Relaxed structures from a DFT study of N on C's site at the C core of the basal 90° Shockley partial in SiC (P63mc)

They can include metastable forms and reference structures, such as a clean host or a free molecule. Learned potentials proposed many of the starting structures, and made any amorphous part.

The defect in the dipole's cell (C447NSi448, charge +1), relaxed in r2SCAN:
896
Lattice="19.5527 -20.1928 -1.5565 17.7566 20.1928 1.5522 0 0 12.3107" pbc="T T T"
Si 8.978 -2.37 -0.163
C 17.57 -17.966 -0.021
Si 19.364 -17.342 -0.018
C 19.45 -15.45 -0.017
Si 15.938 -14.793 -0.016
Si 21.24 -14.824 -0.019
C 15.969 -12.905 -0.014
C 21.281 -12.923 -0.017
Si 14.206 -12.273 -0.012
Si 19.511 -12.288 -0.015
Si 24.852 -12.316 -0.021
C 14.205 -10.402 -0.011
C 19.521 -10.397 -0.012
C 24.865 -10.403 -0.015
Si 12.431 -9.789 -0.012
Si 17.743 -9.766 -0.01
Si 23.084 -9.76 -0.013
Si 28.432 -9.768 -0.016
C 12.416 -7.919 -0.016
C 17.723 -7.874 -0.007
C 23.077 -7.848 -0.009
C 28.441 -7.837 -0.01
Si 8.882 -7.335 -0.025
Si 14.175 -7.284 -0.008
Si 19.492 -7.243 -0.007
Si 24.858 -7.205 -0.008
Si 30.233 -7.213 -0.018
C 8.886 -5.479 -0.046
C 14.137 -5.408 -0.003
C 19.44 -5.352 -0.004
C 24.83 -5.289 -0.003
C 30.258 -5.292 -0.022
Si 10.649 -4.884 -0.007
Si 5.405 -4.795 -0.024
Si 15.881 -4.749 -0.001
Si 21.204 -4.709 -0.006
Si 32.079 -4.695 -0.015
Si 26.618 -4.627 0.029
C 10.655 -3.054 0.011
C 5.477 -2.909 -0.027
C 15.785 -2.858 0.007
C 21.092 -2.812 -0.007
C 32.157 -2.786 -0.021
Si 14.001 -2.255 0.012
Si 3.762 -2.233 -0.015
Si 19.271 -2.199 0
Si 24.649 -2.125 0.013
Si 30.372 -2.117 -0.031
C 13.803 -0.368 0.033
C 3.939 -0.337 -0.002
C 19.065 -0.313 0.004
C 35.991 -0.305 -0.014
Si 5.756 0.236 0.046
C 26.566 -2.688 0.086
Si 12.011 0.228 0.078
Si 27.181 0.545 0.354
Si 9.43 0.2 1.252
C 8.066 -2.939 1.403
Si 25.069 0.538 1.419
C 8.957 2.077 1.428
C 20.222 -17.98 1.523
Si 22.032 -17.362 1.524
C 22.115 -15.467 1.521
C 16.802 -15.432 1.522
Si 23.917 -14.856 1.515
Si 18.582 -14.807 1.521
C 13.324 -12.882 1.527
C 18.621 -12.913 1.523
C 23.952 -12.944 1.519
Si 16.856 -12.28 1.524
Si 22.177 -12.298 1.522
C 11.549 -10.408 1.528
C 16.86 -10.398 1.527
C 22.191 -10.397 1.525
C 27.539 -10.414 1.523
Si 9.772 -9.8 1.525
Si 15.085 -9.776 1.529
Si 20.409 -9.764 1.527
Si 25.76 -9.761 1.524
C 9.766 -7.936 1.515
C 15.066 -7.894 1.53
C 20.393 -7.864 1.531
C 25.762 -7.837 1.529
Si 11.536 -7.328 1.528
Si 16.827 -7.257 1.533
Si 22.168 -7.229 1.531
Si 27.548 -7.196 1.534
C 11.521 -5.473 1.533
C 6.261 -5.432 1.513
C 16.777 -5.372 1.538
C 22.121 -5.333 1.533
C 27.556 -5.272 1.545
Si 8.026 -4.828 1.471
Si 13.252 -4.791 1.537
Si 18.531 -4.727 1.536
Si 23.893 -4.681 1.534
Si 29.382 -4.664 1.531
C 2.881 -2.863 1.53
C 13.187 -2.902 1.55
C 18.42 -2.833 1.54
C 23.781 -2.783 1.536
C 29.45 -2.762 1.53
Si 6.349 -2.279 1.498
Si 11.419 -2.32 1.541
Si 16.617 -2.218 1.55
Si 21.942 -2.178 1.536
Si 33.11 -2.178 1.523
N 6.342 -0.506 1.534
C 1.318 -0.316 1.54
C 21.702 -0.293 1.533
C 33.344 -0.283 1.5
Si 3.119 0.303 1.544
Si 19.898 0.33 1.545
Si 35.152 0.337 1.519
Si 29.925 0.401 1.516
C 3.338 2.193 1.536
C 19.729 2.222 1.547
Si 10.751 2.746 1.527
Si 5.168 2.794 1.527
Si 21.469 2.87 1.543
Si 31.856 2.899 1.539
C 10.685 4.65 1.537
C 5.243 4.692 1.529
C 16.069 4.712 1.547
C 21.398 4.753 1.547
C 31.918 4.781 1.54
Si 7.053 5.297 1.512
Si 12.468 5.31 1.544
Si 17.838 5.357 1.546
Si 28.425 5.464 1.546
C 7.076 7.221 1.528
C 12.442 7.222 1.543
C 17.799 7.252 1.544
C 23.12 7.288 1.548
C 28.425 7.325 1.543
Si 10.653 7.847 1.54
Si 16.013 7.87 1.545
Si 21.342 7.894 1.545
Si 26.65 7.923 1.548
C 10.657 9.767 1.542
C 16.007 9.765 1.544
C 21.33 9.771 1.543
C 26.643 9.782 1.541
Si 14.229 10.4 1.544
Si 19.558 10.401 1.543
Si 24.868 10.394 1.541
C 14.25 12.307 1.545
C 19.572 12.291 1.541
C 24.867 12.262 1.536
Si 16.039 12.928 1.544
Si 21.348 12.907 1.539
C 16.092 14.824 1.544
C 21.387 14.789 1.537
Si 17.888 15.45 1.543
C 17.996 17.348 1.544
Si 16.247 17.992 1.544
Si 27.657 -2.105 1.6
C 11.208 -0.429 1.596
C 16.401 -0.332 1.567
Si 14.576 0.282 1.595
C 14.385 2.175 1.56
C 30.08 2.29 1.554
C 24.914 2.385 1.553
Si 16.156 2.821 1.553
Si 26.662 3 1.598
C 26.664 4.849 1.571
Si 23.146 5.41 1.551
C 28.151 -0.243 1.718
C 8.79 -0.56 2.779
Si 8.884 -7.327 3.046
C 8.885 -5.462 3.024
Si 8.892 -2.381 2.969
Si 24.684 -2.127 3.045
C 30.796 -0.252 3.014
C 24.413 -0.24 3.004
C 6.074 2.107 3.03
Si 7.946 2.704 2.981
C 7.954 4.63 3.031
C 17.566 -17.964 3.058
Si 19.361 -17.339 3.059
C 19.447 -15.448 3.06
Si 15.947 -14.78 3.062
Si 21.238 -14.823 3.058
C 15.975 -12.897 3.064
C 21.28 -12.922 3.06
Si 14.208 -12.275 3.067
Si 19.51 -12.288 3.063
Si 24.855 -12.318 3.056
C 14.207 -10.404 3.068
C 19.52 -10.397 3.066
C 24.867 -10.404 3.062
Si 12.433 -9.794 3.067
Si 17.742 -9.767 3.068
Si 23.085 -9.761 3.064
Si 28.432 -9.767 3.064
C 12.421 -7.928 3.065
C 17.722 -7.875 3.071
C 23.077 -7.848 3.068
C 28.441 -7.836 3.073
Si 14.177 -7.285 3.069
Si 19.491 -7.244 3.071
Si 24.858 -7.206 3.068
Si 30.234 -7.213 3.074
C 14.139 -5.409 3.073
C 19.438 -5.353 3.075
C 24.833 -5.292 3.07
C 30.26 -5.293 3.082
Si 10.643 -4.852 3.061
Si 5.417 -4.79 3.056
Si 15.88 -4.748 3.078
Si 21.202 -4.711 3.073
Si 32.085 -4.702 3.071
Si 26.621 -4.629 3.074
C 10.632 -2.984 3.075
C 5.508 -2.9 3.055
C 15.78 -2.855 3.087
C 21.086 -2.816 3.074
C 32.175 -2.803 3.074
C 26.572 -2.691 3.075
Si 13.989 -2.251 3.099
Si 3.781 -2.234 3.068
Si 19.268 -2.2 3.08
Si 30.404 -2.122 3.067
C 3.963 -0.339 3.088
C 19.056 -0.315 3.079
C 35.987 -0.303 3.068
Si 5.778 0.223 3.05
Si 0.49 0.322 3.084
Si 17.253 0.311 3.095
Si 22.552 0.363 3.053
Si 32.554 0.366 3.05
C 11.661 2.112 3.101
C 17.074 2.204 3.089
C 22.357 2.249 3.083
C 32.702 2.256 3.072
C 27.524 2.377 3.144
Si 13.454 2.777 3.099
Si 18.827 2.845 3.084
Si 24.069 2.936 3.103
Si 34.481 2.873 3.07
Si 29.276 3.003 3.088
C 13.377 4.677 3.086
C 18.743 4.732 3.084
C 24.031 4.804 3.1
C 29.297 4.851 3.08
Si 9.758 5.271 3.071
Si 15.157 5.333 3.086
Si 20.5 5.378 3.084
Si 31.069 5.44 3.079
Si 25.781 5.452 3.106
C 9.757 7.202 3.078
C 15.122 7.237 3.084
C 20.464 7.266 3.083
C 25.77 7.316 3.091
Si 7.977 7.855 3.071
Si 13.333 7.857 3.083
Si 18.683 7.882 3.083
Si 23.994 7.912 3.086
Si 29.31 7.924 3.082
C 13.332 9.765 3.083
C 18.673 9.769 3.082
C 23.984 9.778 3.08
Si 11.552 10.413 3.081
Si 16.899 10.4 3.082
Si 22.213 10.401 3.08
C 11.567 12.34 3.084
C 16.919 12.299 3.082
C 22.221 12.283 3.077
Si 13.365 12.947 3.082
Si 18.7 12.922 3.081
Si 23.994 12.887 3.073
C 13.408 14.85 3.082
C 18.752 14.812 3.081
Si 20.537 15.436 3.078
Si 15.219 15.465 3.083
C 15.32 17.365 3.082
Si 18.901 17.98 3.085
C 13.71 -0.369 3.156
Si 11.824 0.21 3.21
Si 27.861 0.57 3.429
Si 8.427 0.223 4.39
C 8.082 -3.007 4.527
Si 29.976 0.542 4.483
C 8.804 2.091 4.53
C 20.223 -17.978 4.595
Si 22.033 -17.358 4.595
C 22.115 -15.465 4.594
C 16.8 -15.434 4.6
Si 23.918 -14.857 4.588
Si 18.58 -14.807 4.6
C 13.321 -12.888 4.606
C 18.621 -12.913 4.602
C 23.953 -12.945 4.592
Si 16.856 -12.28 4.604
Si 22.178 -12.298 4.598
C 11.549 -10.408 4.606
C 16.86 -10.398 4.607
C 22.191 -10.397 4.603
C 27.538 -10.415 4.6
Si 9.773 -9.802 4.599
Si 15.085 -9.774 4.607
Si 20.41 -9.763 4.605
Si 25.76 -9.76 4.602
C 9.767 -7.939 4.586
C 15.065 -7.892 4.61
C 20.394 -7.862 4.609
C 25.76 -7.834 4.607
Si 11.534 -7.328 4.598
Si 16.826 -7.257 4.611
Si 22.171 -7.226 4.608
Si 27.543 -7.187 4.612
C 11.518 -5.47 4.599
C 6.262 -5.447 4.591
C 16.776 -5.372 4.616
C 22.128 -5.327 4.611
C 27.534 -5.249 4.624
Si 8.032 -4.864 4.57
Si 13.257 -4.801 4.615
Si 18.53 -4.728 4.615
Si 23.904 -4.674 4.608
Si 29.337 -4.614 4.607
C 2.89 -2.86 4.609
C 13.197 -2.921 4.631
C 18.418 -2.834 4.619
C 23.814 -2.767 4.601
C 29.333 -2.635 4.603
Si 6.402 -2.29 4.593
Si 16.618 -2.218 4.626
Si 21.954 -2.176 4.607
Si 33.121 -2.178 4.604
C 6.625 -0.395 4.608
C 1.35 -0.316 4.627
C 16.415 -0.332 4.634
C 21.705 -0.293 4.587
C 33.347 -0.284 4.601
Si 3.175 0.3 4.644
Si 19.896 0.33 4.609
Si 35.15 0.339 4.609
Si 25.117 0.393 4.596
C 3.363 2.188 4.619
C 14.401 2.178 4.633
C 19.724 2.221 4.622
C 24.958 2.287 4.632
C 30.133 2.388 4.618
Si 10.689 2.686 4.615
Si 5.204 2.765 4.607
Si 16.163 2.824 4.628
Si 21.463 2.87 4.62
Si 31.889 2.94 4.614
C 10.658 4.619 4.618
C 5.257 4.674 4.604
C 16.074 4.714 4.624
C 21.395 4.754 4.623
C 26.662 4.837 4.647
C 31.936 4.809 4.616
Si 7.064 5.286 4.589
Si 12.454 5.294 4.622
Si 17.841 5.358 4.623
Si 23.14 5.422 4.627
Si 28.425 5.453 4.629
C 7.079 7.215 4.605
C 12.436 7.214 4.621
C 17.801 7.253 4.622
C 23.116 7.295 4.624
C 28.425 7.319 4.623
Si 10.652 7.849 4.617
Si 16.014 7.87 4.621
Si 21.34 7.897 4.622
Si 26.651 7.921 4.626
C 10.657 9.769 4.619
C 16.007 9.766 4.621
C 21.329 9.774 4.619
C 26.643 9.78 4.617
Si 14.229 10.402 4.621
Si 19.558 10.402 4.62
Si 24.869 10.395 4.617
C 14.25 12.31 4.621
C 19.574 12.294 4.619
C 24.869 12.266 4.61
Si 16.04 12.93 4.621
Si 21.35 12.91 4.617
C 16.093 14.825 4.621
C 21.395 14.795 4.615
Si 17.89 15.452 4.62
C 17.996 17.35 4.624
Si 16.246 17.993 4.623
Si 11.43 -2.376 4.652
Si 27.384 -2.076 4.667
Si 14.603 0.285 4.655
Si 26.665 2.981 4.671
C 26.895 -0.235 4.782
C 11.036 -0.548 4.881
C 9.498 -0.555 5.632
Si 8.986 -2.388 6.012
C 17.569 -17.964 6.132
Si 19.363 -17.339 6.133
C 19.449 -15.448 6.136
Si 15.937 -14.793 6.14
Si 21.24 -14.822 6.134
C 15.969 -12.905 6.142
C 21.281 -12.921 6.137
Si 14.206 -12.273 6.143
Si 19.511 -12.288 6.14
Si 24.852 -12.315 6.133
C 14.205 -10.402 6.145
C 19.521 -10.396 6.143
C 24.865 -10.403 6.14
Si 12.431 -9.79 6.145
Si 17.743 -9.766 6.145
Si 23.084 -9.76 6.142
Si 28.432 -9.768 6.14
C 12.415 -7.92 6.145
C 17.723 -7.874 6.149
C 23.077 -7.848 6.146
C 28.441 -7.836 6.146
Si 8.886 -7.351 6.126
Si 19.491 -7.243 6.148
Si 24.858 -7.204 6.147
Si 30.233 -7.212 6.138
C 8.895 -5.506 6.104
C 30.258 -5.292 6.133
Si 10.652 -4.893 6.15
Si 5.413 -4.803 6.129
Si 21.204 -4.709 6.149
Si 32.079 -4.695 6.14
C 5.5 -2.914 6.123
C 21.092 -2.812 6.148
C 32.156 -2.786 6.134
Si 3.794 -2.235 6.15
Si 30.371 -2.117 6.124
C 24.254 -0.261 6.107
C 35.997 -0.304 6.141
C 30.634 -0.221 6.077
Si 22.495 0.356 6.135
Si 32.493 0.373 6.12
C 32.691 2.257 6.15
Si 7.957 2.726 6.106
C 7.958 4.644 6.133
Si 7.977 7.857 6.148
Si 14.174 -7.284 6.15
C 14.137 -5.408 6.157
C 19.44 -5.352 6.152
C 24.83 -5.289 6.153
Si 15.88 -4.749 6.157
Si 26.618 -4.627 6.184
C 10.664 -3.064 6.171
C 15.784 -2.858 6.167
C 26.566 -2.687 6.241
Si 14 -2.255 6.175
Si 19.271 -2.199 6.156
Si 24.649 -2.125 6.168
C 13.797 -0.367 6.2
C 4.059 -0.344 6.197
C 19.064 -0.313 6.159
Si 5.941 0.241 6.23
Si 0.491 0.324 6.152
Si 17.247 0.311 6.175
C 6.101 2.135 6.168
C 11.694 2.118 6.159
C 17.072 2.204 6.17
C 22.349 2.248 6.155
C 27.513 2.357 6.222
Si 13.469 2.793 6.164
Si 18.827 2.843 6.164
Si 24.065 2.939 6.154
Si 34.476 2.871 6.15
Si 29.267 2.955 6.173
C 13.384 4.687 6.162
C 18.743 4.731 6.162
C 24.029 4.805 6.16
C 29.291 4.823 6.166
Si 9.761 5.28 6.151
Si 15.161 5.338 6.161
Si 20.501 5.377 6.162
Si 25.781 5.45 6.179
Si 31.062 5.429 6.157
C 9.759 7.208 6.155
C 15.125 7.24 6.16
C 20.465 7.266 6.161
C 25.77 7.314 6.167
Si 13.334 7.857 6.158
Si 18.683 7.882 6.16
Si 23.994 7.911 6.163
Si 29.31 7.924 6.16
C 13.334 9.764 6.158
C 18.673 9.769 6.159
C 23.985 9.777 6.156
Si 11.555 10.409 6.159
Si 16.899 10.4 6.159
Si 22.212 10.398 6.157
C 11.573 12.329 6.162
C 16.919 12.299 6.159
C 22.219 12.278 6.155
Si 13.368 12.945 6.162
Si 18.701 12.922 6.158
Si 23.993 12.878 6.15
C 13.414 14.846 6.164
C 18.754 14.812 6.158
Si 20.54 15.437 6.156
Si 15.222 15.464 6.161
C 15.327 17.363 6.162
Si 18.909 17.981 6.164
Si 12.002 0.224 6.257
Si 27.181 0.545 6.509
Si 9.428 0.204 7.417
C 8.074 -3.032 7.541
Si 8.032 -4.878 7.623
Si 25.069 0.538 7.574
C 8.971 2.095 7.59
C 20.218 -17.979 7.672
Si 22.028 -17.358 7.671
C 22.113 -15.464 7.672
C 16.802 -15.432 7.677
Si 23.916 -14.854 7.668
Si 18.582 -14.807 7.675
C 13.324 -12.882 7.682
C 18.621 -12.912 7.678
C 23.952 -12.943 7.673
Si 16.856 -12.28 7.68
Si 22.177 -12.298 7.676
C 11.549 -10.41 7.685
C 16.86 -10.398 7.683
C 22.191 -10.397 7.681
C 27.539 -10.414 7.678
Si 9.773 -9.803 7.682
Si 15.085 -9.776 7.685
Si 20.409 -9.764 7.683
Si 25.76 -9.761 7.679
C 9.766 -7.941 7.673
C 15.066 -7.894 7.687
C 20.393 -7.863 7.686
C 25.762 -7.836 7.684
Si 11.533 -7.325 7.689
Si 16.827 -7.257 7.689
Si 22.168 -7.229 7.686
Si 27.548 -7.196 7.689
C 6.257 -5.451 7.669
C 11.515 -5.466 7.698
C 16.778 -5.372 7.694
C 22.122 -5.333 7.689
C 27.556 -5.272 7.7
Si 13.248 -4.788 7.696
Si 18.531 -4.727 7.692
Si 23.893 -4.681 7.69
Si 29.382 -4.664 7.686
C 2.886 -2.868 7.68
C 13.177 -2.898 7.713
C 18.421 -2.833 7.696
C 23.781 -2.783 7.691
C 29.449 -2.762 7.685
Si 6.377 -2.357 7.677
Si 11.407 -2.312 7.705
Si 16.618 -2.217 7.707
Si 21.943 -2.178 7.691
Si 33.109 -2.178 7.677
C 1.336 -0.316 7.687
C 16.403 -0.331 7.724
C 21.702 -0.293 7.688
C 33.342 -0.283 7.652
Si 3.149 0.303 7.696
Si 19.899 0.33 7.7
Si 35.148 0.338 7.669
Si 29.924 0.401 7.671
C 3.347 2.194 7.689
C 14.387 2.178 7.717
C 19.729 2.222 7.701
C 30.08 2.289 7.709
C 24.914 2.385 7.708
Si 5.179 2.791 7.685
Si 10.756 2.757 7.685
Si 16.157 2.822 7.708
Si 21.469 2.87 7.698
Si 31.856 2.899 7.694
C 5.246 4.692 7.683
C 10.69 4.659 7.694
C 16.07 4.713 7.702
C 21.398 4.753 7.702
C 26.664 4.849 7.727
C 31.918 4.781 7.695
Si 7.055 5.305 7.667
Si 12.471 5.314 7.7
Si 17.839 5.358 7.701
Si 23.146 5.41 7.706
Si 28.425 5.464 7.702
C 7.076 7.226 7.684
C 12.444 7.225 7.699
C 17.8 7.253 7.699
C 23.12 7.287 7.702
C 28.425 7.325 7.698
Si 10.654 7.85 7.696
Si 16.013 7.87 7.7
Si 21.342 7.893 7.699
Si 26.651 7.923 7.703
C 10.657 9.769 7.698
C 16.007 9.765 7.699
C 21.33 9.77 7.696
C 26.644 9.782 7.695
Si 14.229 10.4 7.699
Si 19.559 10.4 7.697
Si 24.867 10.39 7.695
C 14.251 12.308 7.7
C 19.573 12.291 7.696
C 24.866 12.258 7.689
Si 16.04 12.929 7.699
Si 21.349 12.905 7.694
C 16.093 14.824 7.699
C 21.392 14.788 7.692
Si 17.89 15.45 7.697
C 17.999 17.347 7.699
Si 16.25 17.993 7.699
Si 27.656 -2.105 7.755
C 11.18 -0.422 7.789
Si 14.581 0.285 7.753
Si 26.662 2.999 7.753
C 6.752 -0.522 7.895
C 28.151 -0.243 7.873
C 8.278 -0.53 8.658
Si 8.809 -2.358 9.083
Si 7.939 2.716 9.136
C 17.566 -17.965 9.212
Si 19.36 -17.34 9.212
C 19.447 -15.449 9.214
Si 15.948 -14.78 9.218
Si 21.237 -14.822 9.212
C 15.975 -12.898 9.22
C 21.28 -12.921 9.215
Si 14.208 -12.275 9.223
Si 19.51 -12.288 9.218
Si 24.854 -12.317 9.211
C 14.207 -10.404 9.224
C 19.52 -10.397 9.221
C 24.866 -10.404 9.218
Si 12.433 -9.793 9.223
Si 17.742 -9.767 9.223
Si 23.084 -9.76 9.22
Si 28.432 -9.767 9.22
C 12.42 -7.927 9.222
C 17.722 -7.875 9.226
C 23.077 -7.848 9.224
C 28.441 -7.836 9.229
Si 8.883 -7.335 9.207
Si 14.176 -7.284 9.225
Si 19.491 -7.244 9.226
Si 24.858 -7.206 9.224
Si 30.233 -7.213 9.23
C 8.88 -5.476 9.187
C 14.138 -5.407 9.229
C 19.439 -5.353 9.23
C 24.833 -5.292 9.225
C 30.26 -5.293 9.237
Si 5.407 -4.814 9.216
Si 10.621 -4.831 9.217
Si 15.879 -4.747 9.233
Si 21.202 -4.711 9.228
Si 32.084 -4.702 9.226
Si 26.621 -4.629 9.229
C 5.49 -2.937 9.219
C 10.577 -2.938 9.231
C 15.779 -2.854 9.243
C 21.088 -2.816 9.229
C 32.174 -2.803 9.229
C 26.572 -2.692 9.23
Si 3.777 -2.246 9.22
Si 19.27 -2.2 9.235
Si 24.684 -2.127 9.201
Si 30.404 -2.122 9.222
C 3.958 -0.348 9.239
C 19.059 -0.315 9.234
C 30.795 -0.252 9.169
C 35.98 -0.303 9.215
C 24.413 -0.24 9.159
Si 0.48 0.323 9.223
Si 17.257 0.313 9.249
Si 22.552 0.363 9.208
Si 32.554 0.366 9.204
C 6.061 2.128 9.211
C 17.076 2.205 9.245
C 22.357 2.249 9.239
C 32.702 2.256 9.227
Si 18.828 2.846 9.239
Si 34.481 2.873 9.224
Si 29.276 3.003 9.243
C 7.951 4.638 9.186
C 13.379 4.681 9.242
C 18.744 4.732 9.239
C 29.297 4.851 9.236
Si 9.757 5.275 9.226
Si 15.158 5.335 9.242
Si 20.501 5.378 9.239
Si 31.069 5.439 9.234
C 9.757 7.204 9.233
C 15.123 7.239 9.239
C 20.465 7.266 9.238
C 25.77 7.316 9.246
Si 7.977 7.857 9.227
Si 13.333 7.858 9.239
Si 18.684 7.881 9.238
Si 23.994 7.91 9.241
Si 29.31 7.922 9.238
C 13.332 9.765 9.239
C 18.673 9.768 9.236
C 23.984 9.776 9.235
Si 11.552 10.414 9.237
Si 16.899 10.4 9.237
Si 22.211 10.396 9.235
C 11.567 12.34 9.239
C 16.918 12.298 9.237
C 22.217 12.275 9.233
Si 13.365 12.947 9.238
Si 18.7 12.92 9.236
Si 23.99 12.874 9.228
C 13.408 14.849 9.237
C 18.752 14.81 9.235
Si 20.538 15.431 9.232
Si 15.219 15.464 9.237
C 15.319 17.365 9.235
Si 18.907 17.98 9.236
Si 13.988 -2.248 9.255
C 13.716 -0.366 9.313
Si 5.757 0.239 9.278
C 11.667 2.12 9.258
C 27.524 2.376 9.3
Si 13.458 2.783 9.256
Si 24.069 2.936 9.258
C 24.031 4.804 9.256
Si 25.782 5.452 9.261
Si 11.838 0.221 9.372
Si 27.861 0.57 9.584
Si 8.32 0.212 10.48
Si 29.977 0.542 10.639
Si 22.026 -17.359 10.75
C 22.112 -15.465 10.75
Si 23.914 -14.852 10.746
C 23.951 -12.942 10.749
C 9.765 -7.935 10.749
C 11.511 -5.457 10.749
Si 8.02 -4.857 10.721
C 8.054 -2.996 10.674
C 21.706 -0.293 10.742
C 8.786 2.075 10.671
Si 7.059 5.285 10.746
C 20.218 -17.98 10.75
C 16.8 -15.435 10.756
Si 18.581 -14.809 10.756
C 13.321 -12.888 10.761
C 18.621 -12.914 10.757
Si 16.856 -12.28 10.76
Si 22.177 -12.298 10.754
C 11.548 -10.408 10.761
C 16.86 -10.398 10.762
C 22.191 -10.397 10.758
C 27.538 -10.416 10.755
Si 9.773 -9.8 10.758
Si 15.086 -9.774 10.762
Si 20.409 -9.763 10.76
Si 25.76 -9.761 10.758
C 15.066 -7.892 10.764
C 20.395 -7.862 10.764
C 25.76 -7.835 10.763
Si 11.531 -7.32 10.752
Si 16.827 -7.257 10.765
Si 22.171 -7.227 10.763
Si 27.543 -7.187 10.767
C 6.256 -5.452 10.753
C 16.778 -5.372 10.77
C 22.128 -5.327 10.766
C 27.534 -5.249 10.779
Si 13.252 -4.798 10.768
Si 18.531 -4.728 10.77
Si 23.905 -4.674 10.763
Si 29.337 -4.615 10.763
C 2.875 -2.867 10.757
C 13.186 -2.918 10.781
C 18.42 -2.834 10.774
C 23.815 -2.768 10.756
C 29.333 -2.635 10.758
Si 11.417 -2.364 10.8
Si 6.366 -2.297 10.756
Si 16.621 -2.218 10.78
Si 21.954 -2.176 10.762
Si 33.121 -2.179 10.759
Si 27.384 -2.076 10.823
C 6.559 -0.404 10.839
C 1.314 -0.317 10.765
C 16.421 -0.331 10.787
C 33.346 -0.284 10.755
Si 3.116 0.304 10.771
Si 14.613 0.288 10.807
Si 19.897 0.33 10.765
Si 35.149 0.338 10.761
Si 25.116 0.393 10.752
C 3.344 2.192 10.765
C 14.404 2.18 10.789
C 19.725 2.221 10.777
C 24.958 2.287 10.787
C 30.134 2.388 10.774
Si 10.682 2.68 10.767
Si 5.184 2.78 10.765
Si 16.166 2.826 10.784
Si 21.463 2.87 10.776
Si 31.889 2.939 10.769
Si 26.665 2.981 10.827
C 10.652 4.614 10.772
C 5.248 4.683 10.764
C 16.075 4.715 10.779
C 21.395 4.754 10.778
C 26.662 4.837 10.802
C 31.936 4.808 10.771
Si 12.451 5.292 10.777
Si 17.842 5.359 10.778
Si 23.14 5.422 10.783
Si 28.425 5.453 10.785
C 7.078 7.215 10.762
C 12.435 7.212 10.776
C 17.801 7.253 10.777
C 23.116 7.295 10.78
C 28.425 7.318 10.779
Si 10.651 7.848 10.773
Si 16.014 7.87 10.777
Si 21.34 7.896 10.778
Si 26.651 7.921 10.782
C 10.657 9.768 10.775
C 16.007 9.766 10.776
C 21.328 9.772 10.775
C 26.644 9.78 10.775
Si 14.229 10.402 10.776
Si 19.557 10.4 10.775
Si 24.868 10.392 10.773
C 14.25 12.31 10.776
C 19.571 12.289 10.774
C 24.867 12.262 10.768
Si 16.039 12.929 10.776
Si 21.346 12.902 10.772
C 16.092 14.824 10.775
C 21.387 14.782 10.77
Si 17.888 15.45 10.773
C 17.993 17.348 10.772
Si 16.244 17.993 10.773
C 26.895 -0.235 10.938
C 11.026 -0.534 11.012
C 9.478 -0.552 11.7
C 30.636 -0.221 12.233
C 24.254 -0.261 12.263
Si 0.48 0.323 12.307
Si 17.248 0.311 12.33
Si 22.495 0.356 12.291
Si 32.496 0.373 12.276
C 6.062 2.118 12.324
C 11.692 2.118 12.309
C 17.073 2.204 12.325
C 22.349 2.248 12.311
C 32.692 2.256 12.306
Si 7.935 2.699 12.254
Si 13.468 2.793 12.318
Si 18.827 2.843 12.319
Si 24.065 2.939 12.309
Si 34.478 2.869 12.306
Si 29.267 2.955 12.329
C 7.949 4.627 12.286
C 13.383 4.686 12.317
C 18.743 4.731 12.318
C 24.029 4.805 12.315
C 29.291 4.823 12.322
Si 9.754 5.271 12.305
Si 15.161 5.338 12.316
Si 20.501 5.377 12.318
Si 25.781 5.45 12.335
Si 31.062 5.429 12.313
C 9.756 7.202 12.31
C 15.124 7.239 12.315
C 20.465 7.266 12.317
C 25.77 7.314 12.323
Si 7.976 7.855 12.304
Si 13.333 7.856 12.314
Si 18.683 7.881 12.316
Si 23.994 7.911 12.319
Si 29.309 7.924 12.315
C 13.333 9.762 12.314
C 18.673 9.768 12.315
C 23.984 9.777 12.314
Si 11.554 10.409 12.314
Si 16.898 10.399 12.315
Si 22.211 10.397 12.313
C 11.573 12.328 12.317
C 16.917 12.298 12.315
C 22.217 12.276 12.311
Si 13.368 12.944 12.317
Si 18.698 12.92 12.313
Si 23.991 12.875 12.308
C 13.414 14.846 12.319
C 18.749 14.81 12.312
Si 20.534 15.431 12.309
Si 15.222 15.463 12.316
C 15.327 17.363 12.316
Si 18.897 17.98 12.313
C 27.513 2.357 12.378
